Relaxed structures: Pmmn Cu3Al(100) on Pm-3m YAg(111)

2 cells of Cu3Al(100) on 2 of YAg(111), with [010] along [10-1]; the film is strained by +0.2% and −1.7% in the plane and +0.5% along its normal. The learned potential PET-MAD placed the film on the substrate, for up to three pairs of terminations. DFT then relaxed up to 6 Å on each side of the interface, with the rest of the substrate held and the rest of the film rigid, and the same atoms of each slab alone.

The interface (12 Ag, 12 Al, 36 Cu and 12 Y atoms), relaxed in r2SCAN+rVV10:
72
Lattice="5.1053 0 0 0 8.8427 0 0 0 38.4" pbc="T T F"
Y 5.094 0.003 7.392
Y 2.541 4.424 7.392
Ag 5.095 2.949 8.421
Ag 2.542 7.371 8.421
Y 2.546 1.473 9.376
Y 5.099 5.894 9.376
Ag 5.099 0.002 10.363
Ag 2.546 4.423 10.363
Y 0.001 2.947 11.457
Y 2.553 7.369 11.457
Ag 2.553 1.474 12.515
Ag 0 5.895 12.515
Y 0 0 13.557
Y 2.553 4.421 13.557
Ag 0 2.93 14.541
Ag 2.553 7.36 14.558
Y 2.553 1.479 15.521
Y 0.001 5.893 15.527
Ag 0.001 8.841 16.845
Ag 2.555 4.462 16.9
Y 0.002 2.946 17.838
Y 2.554 7.409 17.919
Ag 2.555 1.53 18.404
Ag 0.002 5.904 18.401
Cu 2.557 4.518 19.786
Al 0.004 0.101 19.988
Cu 1.278 2.331 20.532
Cu 3.834 2.331 20.532
Cu 1.291 6.735 20.537
Cu 3.821 6.736 20.537
Cu 2.556 0.079 20.555
Al 0.004 4.513 20.592
Cu 0.004 1.549 22.559
Al 2.557 1.557 22.636
Cu 1.291 3.761 22.601
Cu 3.823 3.761 22.601
Cu 0.004 5.98 22.631
Al 2.557 5.953 22.566
Cu 1.259 8.191 22.558
Cu 3.855 8.191 22.558
Al 0.004 0.077 24.675
Cu 2.557 0.062 24.676
Cu 1.279 2.29 24.69
Cu 3.835 2.29 24.69
Al 0.004 4.498 24.699
Cu 2.557 4.493 24.687
Cu 1.288 6.722 24.68
Cu 3.826 6.722 24.68
Cu 0.005 1.568 26.776
Al 2.557 1.573 26.773
Cu 1.279 3.776 26.773
Cu 3.836 3.773 26.775
Cu 0.005 5.989 26.776
Al 2.557 5.994 26.773
Cu 1.279 8.197 26.773
Cu 3.836 8.194 26.775
Cu 2.553 0.096 28.85
Cu 2.553 4.518 28.85
Al 0 0.083 28.861
Cu 1.288 2.3 28.852
Cu 3.822 2.303 28.854
Al 0 4.505 28.861
Cu 1.288 6.721 28.852
Cu 3.822 6.724 28.854
Cu 0.008 1.572 30.936
Cu 1.286 3.782 30.939
Cu 3.84 3.783 30.941
Cu 0.008 5.993 30.936
Cu 1.286 8.203 30.939
Cu 3.84 8.204 30.941
Al 2.56 1.568 31.032
Al 2.56 5.989 31.032

The strained slab of Pmmn Cu3Al(100) alone (12 Al and 36 Cu atoms), relaxed in r2SCAN+rVV10:
48
Lattice="5.1053 0 0 0 8.8427 0 0 0 24" pbc="T T F"
Al 0.005 0.086 6.655
Al 0.005 4.508 6.655
Cu 2.558 0.077 6.776
Cu 1.279 2.285 6.775
Cu 3.836 2.285 6.774
Cu 2.558 4.498 6.776
Cu 1.279 6.706 6.775
Cu 3.836 6.707 6.775
Cu 1.267 3.75 8.849
Cu 3.849 3.75 8.849
Cu 1.267 8.171 8.85
Cu 3.849 8.171 8.849
Cu 0.005 1.536 8.88
Al 2.558 1.546 8.863
Cu 0.005 5.957 8.88
Al 2.558 5.968 8.864
Cu 2.558 0.051 10.94
Cu 1.286 2.279 10.95
Cu 3.83 2.278 10.95
Cu 2.558 4.473 10.94
Cu 3.83 6.7 10.95
Al 0.005 0.062 10.965
Al 0.005 4.483 10.965
Cu 1.286 6.7 10.95
Cu 0.005 1.551 13.044
Al 2.558 1.556 13.041
Cu 1.279 3.759 13.041
Cu 3.837 3.756 13.043
Cu 0.005 5.972 13.044
Al 2.558 5.977 13.041
Cu 1.279 8.18 13.041
Cu 3.837 8.177 13.043
Al 0.001 0.067 15.129
Cu 2.554 0.08 15.118
Cu 1.289 2.283 15.12
Cu 3.823 2.286 15.122
Al 0.001 4.488 15.129
Cu 2.554 4.501 15.118
Cu 1.289 6.704 15.12
Cu 3.823 6.707 15.122
Cu 0.008 1.555 17.204
Cu 1.287 3.765 17.207
Cu 3.84 3.766 17.209
Cu 0.008 5.976 17.204
Cu 1.287 8.186 17.207
Cu 3.84 8.187 17.209
Al 2.561 1.551 17.3
Al 2.561 5.973 17.3

The interface (12 Ag, 12 Al, 36 Cu and 12 Y atoms), relaxed in r2SCAN+rVV10:
72
Lattice="5.1053 0 0 0 8.8427 0 0 0 38.4" pbc="T T F"
Ag 0.001 2.954 7.461
Ag 2.553 7.375 7.461
Y 2.552 1.475 8.18
Y 5.105 5.897 8.18
Ag 5.102 0 9.222
Ag 2.549 4.421 9.222
Y 5.103 2.948 10.307
Y 2.55 7.37 10.307
Ag 2.548 1.476 11.247
Ag 5.101 5.897 11.247
Y 0 0 12.342
Y 2.553 4.421 12.342
Ag 0 2.948 13.384
Ag 2.553 7.369 13.384
Y 2.558 1.471 14.497
Y 5.1 5.892 14.498
Ag 2.555 4.412 15.282
Ag 0 8.835 15.281
Y 0.026 2.94 16.502
Y 2.522 7.365 16.5
Ag 2.485 1.486 17.734
Ag 0.056 5.906 17.734
Y 5.001 0.003 18.261
Y 2.647 4.428 18.261
Cu 2.541 0.007 20.202
Al 1.239 2.233 20.221
Cu 3.813 2.226 20.199
Cu 5.088 4.429 20.208
Cu 3.816 6.649 20.192
Al 1.284 6.652 20.231
Cu 0.009 0.006 20.767
Cu 2.514 4.424 20.767
Cu 2.513 1.474 22.424
Cu 5.095 5.896 22.427
Cu 5.074 1.519 22.557
Cu 1.216 3.672 22.576
Al 3.851 3.665 22.561
Cu 2.536 5.94 22.557
Cu 1.291 8.091 22.58
Al 3.762 8.088 22.553
Cu 2.54 0.01 24.628
Cu 5.079 0 24.606
Al 1.262 2.2 24.632
Cu 3.795 2.195 24.626
Cu 2.532 4.421 24.607
Cu 5.073 4.431 24.629
Al 1.243 6.62 24.633
Cu 3.816 6.617 24.624
Cu 2.527 1.48 26.712
Cu 5.085 1.477 26.714
Cu 1.253 3.693 26.715
Al 3.806 3.698 26.712
Cu 2.527 5.901 26.712
Cu 5.085 5.898 26.714
Cu 1.253 8.114 26.715
Al 3.806 8.12 26.712
Cu 2.536 0.004 28.791
Cu 5.071 0.007 28.793
Al 1.249 2.209 28.8
Cu 3.802 2.222 28.789
Cu 2.536 4.425 28.791
Cu 5.071 4.428 28.793
Al 1.249 6.63 28.8
Cu 3.802 6.643 28.789
Cu 2.534 1.486 30.878
Cu 5.088 1.487 30.88
Cu 1.256 3.697 30.875
Cu 2.534 5.907 30.878
Cu 5.088 5.908 30.88
Cu 1.256 8.119 30.875
Al 3.809 3.694 30.971
Al 3.809 8.115 30.971
